Relaxed crystal structures

Ti2VMoTe5 (I4mm), relaxed in r2SCAN+rVV10:
{"group": "I4mm", "cell": {"a": 3.406, "c": 36.199}, "sites": [["Ti", "2a", 0, 0, 0], ["Ti", "2a", 0, 0, 0.2473], ["V", "2a", 0, 0, 0.4586], ["Mo", "2a", 0, 0, 0.7874], ["Te", "2a", 0, 0, 0.1229], ["Te", "2a", 0, 0, 0.3286], ["Te", "2a", 0, 0, 0.5379], ["Te", "2a", 0, 0, 0.7074], ["Te", "2a", 0, 0, 0.9208]]}

Ti2VMoTe5 (C2/m), relaxed in r2SCAN+rVV10:
{"group": "C2/m", "cell": {"a": 15.052, "b": 3.821, "c": 14.92, "beta": 91.97}, "sites": [["Ti", "2a", 0, 0, 0], ["Ti", "2c", 0, 0, 0.5], ["Ti", "4i", 0.4114, 0, 0.1881], ["Mo", "4i", 0.7814, 0, 0.4268], ["V", "4i", 0.2056, 0, 0.1135], ["Te", "4i", 0.0408, 0, 0.1877], ["Te", "4i", 0.4171, 0, 0.3831], ["Te", "4i", 0.8457, 0, 0.5959], ["Te", "4i", 0.222, 0, 0.77], ["Te", "4i", 0.641, 0, 0.9901]]}

Ti2VMoTe5 (P21/m), relaxed in r2SCAN+rVV10:
{"group": "P2_1/m", "cell": {"a": 6.708, "b": 3.818, "c": 69.139, "beta": 90.93}, "sites": [["V", "2e", 0.2924, 0.25, -0.0006], ["Te", "2e", 0.5897, 0.25, 0.0254], ["Te", "2e", 0.0837, 0.75, 0.0207], ["V", "2e", 0.243, 0.25, 0.0465], ["Te", "2e", 0.8961, 0.25, 0.0669], ["Te", "2e", 0.4062, 0.75, 0.0719], ["Ti", "2e", 0.1952, 0.25, 0.0939], ["Ti", "2e", 0.7843, 0.75, 0.0931], ["Te", "2e", 0.5741, 0.25, 0.1153], ["Te", "2e", 0.0829, 0.75, 0.1201], ["V", "2e", 0.7378, 0.75, 0.1408], ["Te", "2e", 0.9015, 0.25, 0.1663], ["Te", "2e", 0.3913, 0.75, 0.1613], ["Ti", "2e", 0.2824, 0.25, 0.1876], ["Ti", "2e", 0.6893, 0.75, 0.1883], ["Te", "2e", 0.5819, 0.25, 0.2147], ["Te", "2e", 0.0681, 0.75, 0.2096], ["V", "2e", 0.2304, 0.25, 0.2346], ["Te", "2e", 0.8981, 0.25, 0.2577], ["Te", "2e", 0.4048, 0.75, 0.2589], ["Ti", "2e", 0.2244, 0.25, 0.2828], ["Ti", "2e", 0.7515, 0.75, 0.283], ["Te", "2e", 0.5739, 0.25, 0.3058], ["Te", "2e", 0.0758, 0.75, 0.3075], ["Te", "2e", 0.9142, 0.25, 0.353], ["Te", "2e", 0.4153, 0.75, 0.353], ["Ti", "2e", 0.2497, 0.25, 0.377], ["Ti", "2e", 0.7525, 0.75, 0.3771], ["Te", "2e", 0.5864, 0.25, 0.4012], ["Te", "2e", 0.0885, 0.75, 0.4016], ["Te", "2e", 0.3763, 0.25, 0.4535], ["Te", "2e", 0.8743, 0.25, 0.4481], ["Mo", "2e", 0.0833, 0.75, 0.4718], ["Mo", "2e", 0.6713, 0.75, 0.4702], ["Mo", "2e", 0.3882, 0.25, 0.4928], ["Mo", "2e", 0.876, 0.25, 0.4904]]}

Ti2VMoTe5 (P-1), relaxed in r2SCAN+rVV10:
{"group": "P-1", "cell": {"a": 10.254, "b": 25.66, "c": 7.578, "alpha": 79.58, "beta": 61.29, "gamma": 86.85}, "sites": [["Ti", "1c", 0, 0.5, 0], ["Ti", "1d", 0.5, 0, 0], ["Ti", "2i", 0.1256, 0.3723, 0.4896], ["Ti", "2i", 0.1331, 0.9524, 0.0047], ["Ti", "2i", 0.1876, 0.0942, 0.0243], ["Ti", "2i", 0.2896, 0.2467, 0.9902], ["Ti", "2i", 0.3126, 0.4052, 0.9758], ["Ti", "2i", 0.3655, 0.5475, 0.9968], ["Ti", "2i", 0.3797, 0.1268, 0.5134], ["V", "2i", 0.0311, 0.0827, 0.4873], ["V", "2i", 0.1594, 0.5314, 0.5136], ["V", "2i", 0.3414, 0.9686, 0.4874], ["V", "2i", 0.4669, 0.4169, 0.5113], ["Mo", "2i", 0.0753, 0.6677, 0.0102], ["Mo", "2i", 0.1347, 0.7882, 0.9992], ["Mo", "2i", 0.365, 0.7122, 0.0119], ["Mo", "2i", 0.4295, 0.8297, 0.999], ["Te", "2i", 0.0004, 0.3978, 0.2169], ["Te", "2i", 0.0388, 0.7488, 0.7678], ["Te", "2i", 0.0494, 0.5581, 0.2422], ["Te", "2i", 0.0835, 0.7101, 0.3079], ["Te", "2i", 0.1166, 0.889, 0.7479], ["Te", "2i", 0.1448, 0.8534, 0.2387], ["Te", "2i", 0.1686, 0.0445, 0.7296], ["Te", "2i", 0.1843, 0.0004, 0.2761], ["Te", "2i", 0.1836, 0.1929, 0.7874], ["Te", "2i", 0.2457, 0.3389, 0.7594], ["Te", "2i", 0.2575, 0.158, 0.2536], ["Te", "2i", 0.3163, 0.4994, 0.7241], ["Te", "2i", 0.3191, 0.307, 0.225], ["Te", "2i", 0.332, 0.4554, 0.2695], ["Te", "2i", 0.3572, 0.6472, 0.765], ["Te", "2i", 0.3837, 0.6107, 0.2545], ["Te", "2i", 0.4135, 0.79, 0.7011], ["Te", "2i", 0.4191, 0.7502, 0.2874], ["Te", "2i", 0.448, 0.941, 0.7627], ["Te", "2i", 0.499, 0.102, 0.7846]]}

Ti2VMoTe5 (P21/m), relaxed in r2SCAN+rVV10:
{"group": "P2_1/m", "cell": {"a": 6.776, "b": 3.917, "c": 16.393, "beta": 98.6}, "sites": [["Mo", "2e", 0.3141, 0.25, 0.9977], ["Te", "2e", 0.6396, 0.25, 0.113], ["Te", "2e", 0.1146, 0.75, 0.0856], ["V", "2e", 0.307, 0.25, 0.1921], ["Te", "2e", 0.9972, 0.25, 0.2836], ["Te", "2e", 0.5074, 0.75, 0.3017], ["Ti", "2e", 0.3306, 0.25, 0.3958], ["Ti", "2e", 0.9219, 0.75, 0.3922], ["Te", "2e", 0.7395, 0.25, 0.4864]]}

Ti2VMoTe5 (P-1), relaxed in r2SCAN+rVV10:
{"group": "P-1", "cell": {"a": 7.667, "b": 10.413, "c": 12.391, "alpha": 99.4, "beta": 98.91, "gamma": 111.44}, "sites": [["Ti", "2i", -0.0075, 0.4388, 0.1554], ["Ti", "2i", 0.1814, 0.2031, 0.2841], ["Ti", "2i", 0.3321, 0.7943, 0.7208], ["Ti", "2i", 0.4522, 0.0706, 0.6216], ["V", "2i", 0.0656, 0.9245, 0.3722], ["V", "2i", 0.3899, 0.3152, 0.9265], ["Mo", "2i", 0.243, 0.5001, 0.0016], ["Mo", "2i", 0.483, 0.5534, 0.8588], ["Te", "2i", 0.0426, 0.3998, 0.364], ["Te", "2i", 0.1123, 0.3478, 0.778], ["Te", "2i", 0.1336, 0.2369, 0.0605], ["Te", "2i", 0.2026, 0.0199, 0.7761], ["Te", "2i", 0.2225, 0.1851, 0.5147], ["Te", "2i", 0.2771, 0.8065, 0.4903], ["Te", "2i", 0.298, 0.9852, 0.2164], ["Te", "2i", 0.3677, 0.7706, 0.9475], ["Te", "2i", 0.3744, 0.6428, 0.2238], ["Te", "2i", 0.4559, 0.5933, 0.6386]]}
